Relaxed structures: GaSb/InP0.5625Sb0.4375 on InP0.5625Sb0.4375(110)

Each layer is strained to the substrate's lattice, and an alloy is one quasirandom cell.

Bulk InP0.5625Sb0.4375, strained in its (110) plane (16 In, 9 P and 7 Sb atoms), relaxed in r2SCAN+rVV10:
32
Lattice="8.72 0 0 0 12.332 0 0 0 8.7119" pbc="T T T"
In 4.221 0.124 1.124
P 2.2 4.582 1.146
P 6.518 4.589 1.174
In 0.008 5.978 1.21
In 4.352 6.006 1.232
P 2.218 10.835 1.198
Sb 6.518 10.827 1.167
In 0.153 12.328 1.244
In 6.536 2.953 3.136
In 2.201 9.123 3.133
P 0.047 1.637 3.201
P 4.319 1.626 3.226
In 2.192 3.091 3.25
P 0.053 7.614 3.209
P 4.312 7.624 3.207
In 6.527 8.961 3.248
In 8.718 0.16 5.271
In 0.165 6.123 5.305
In 4.207 6.156 5.285
Sb 6.503 10.829 5.342
In 4.347 0.279 5.433
P 2.207 4.572 5.374
Sb 6.526 4.592 5.402
Sb 2.205 10.824 5.382
In 2.287 3.252 7.626
In 6.547 9.254 7.609
Sb 0.027 1.605 7.665
P 4.299 1.628 7.681
Sb 0.064 7.63 7.66
Sb 4.305 7.632 7.661
In 6.398 3.118 7.792
In 2.182 9.426 7.797

A superlattice of the two layers (32 Ga, 32 In, 18 P and 46 Sb atoms), relaxed in r2SCAN:
128
Lattice="8.72 0 0 0 12.332 0 0 0 34.6251" pbc="T T T"
Ga 4.342 0.211 0.953
Ga 0.007 6.17 1.148
Ga 0.006 0.078 1.155
Sb 2.205 4.69 1.155
Sb 6.517 4.702 1.21
Ga 4.355 6.22 1.194
Sb 2.209 10.965 1.199
Sb 6.504 10.971 1.166
Sb 4.364 1.649 3.218
Sb 8.715 7.834 3.231
Sb 8.713 1.652 3.289
Ga 2.183 3.153 3.299
Ga 6.534 3.171 3.346
Sb 4.362 7.833 3.286
Ga 2.189 9.358 3.305
Ga 6.527 9.375 3.285
Ga 0.001 0.097 5.43
Ga 4.359 0.086 5.378
Sb 2.176 4.746 5.422
Ga 0 6.289 5.402
Ga 4.358 6.271 5.427
Sb 6.544 10.898 5.443
Sb 6.543 4.751 5.465
Sb 2.176 10.896 5.459
Sb 4.358 1.657 7.538
Sb 0.002 1.661 7.573
Ga 2.18 3.195 7.579
Ga 6.54 3.189 7.607
Sb 0.003 7.818 7.571
Sb 4.357 7.816 7.58
Ga 2.181 9.349 7.612
Ga 6.539 9.339 7.581
Ga 0 0.104 9.716
Ga 4.36 0.109 9.702
Sb 2.182 4.73 9.747
Ga 0.002 6.261 9.719
Ga 4.358 6.263 9.726
Sb 6.539 10.909 9.71
Sb 6.538 4.735 9.762
Sb 2.181 10.909 9.756
Sb 4.364 1.648 11.87
Sb 8.716 1.651 11.866
Ga 2.181 3.168 11.901
Ga 6.54 3.185 11.92
Sb 4.362 7.827 11.861
Sb 8.719 7.826 11.86
Ga 2.181 9.357 11.913
Ga 6.54 9.362 11.857
Ga 0.004 0.116 14.02
Ga 4.357 0.116 14.039
Ga 0.014 6.257 13.993
Ga 4.348 6.258 13.988
Sb 6.541 10.911 14.005
Sb 2.183 4.723 14.053
Sb 6.539 4.735 14.076
Sb 2.18 10.909 14.075
Sb 0.026 7.786 16.143
Sb 4.337 7.785 16.134
Ga 6.54 9.263 16.071
Sb 0.018 1.678 16.158
Sb 4.343 1.666 16.2
Ga 2.183 3.225 16.265
Ga 6.539 3.199 16.265
Ga 2.183 9.376 16.254
P 6.543 4.51 18.242
P 2.178 4.517 18.271
In 4.359 5.949 18.297
In 0.003 5.965 18.325
P 2.182 10.656 18.265
Sb 6.546 10.66 18.274
In 0.147 12.24 18.355
In 4.223 12.232 18.428
In 6.537 2.858 20.226
P 0.049 1.528 20.333
P 4.306 7.496 20.342
In 2.188 9.002 20.253
P 4.317 1.519 20.423
In 2.189 3.002 20.381
P 0.053 7.494 20.395
In 6.531 8.828 20.384
In 8.718 0.052 22.407
In 4.209 6.043 22.432
P 2.212 4.455 22.525
Sb 6.524 4.471 22.518
In 0.165 5.995 22.474
Sb 2.213 10.724 22.494
Sb 6.493 10.728 22.462
In 4.346 0.191 22.63
In 6.551 9.161 24.742
Sb 0.025 1.482 24.812
In 2.279 3.136 24.776
Sb 0.063 7.528 24.812
Sb 4.309 7.533 24.802
P 4.299 1.523 24.863
In 6.402 3.006 24.918
In 2.182 9.326 24.913
In 4.226 0.008 27.003
P 2.198 4.484 26.994
P 6.518 4.484 27.008
P 2.218 10.722 27.034
Sb 6.521 10.705 27.038
In 0.004 5.879 27.076
In 4.354 5.907 27.09
In 0.151 12.218 27.115
In 6.536 2.848 28.97
In 2.2 9.009 28.969
P 0.048 1.531 29.073
P 4.319 1.522 29.094
In 2.194 2.995 29.092
P 0.053 7.5 29.09
P 4.31 7.507 29.087
In 6.527 8.844 29.129
In 8.713 0.047 31.146
P 2.209 4.479 31.216
Sb 6.529 4.487 31.229
In 0.155 6.026 31.204
In 4.222 6.059 31.19
Sb 2.204 10.72 31.199
Sb 6.508 10.707 31.232
In 4.357 0.152 31.287
In 2.298 3.115 33.421
P 4.322 1.499 33.533
Sb 0.018 1.486 33.557
In 6.398 3.001 33.593
Sb 0.026 7.567 33.557
Sb 4.339 7.574 33.57
In 2.177 9.302 33.59
In 6.547 9.256 33.59
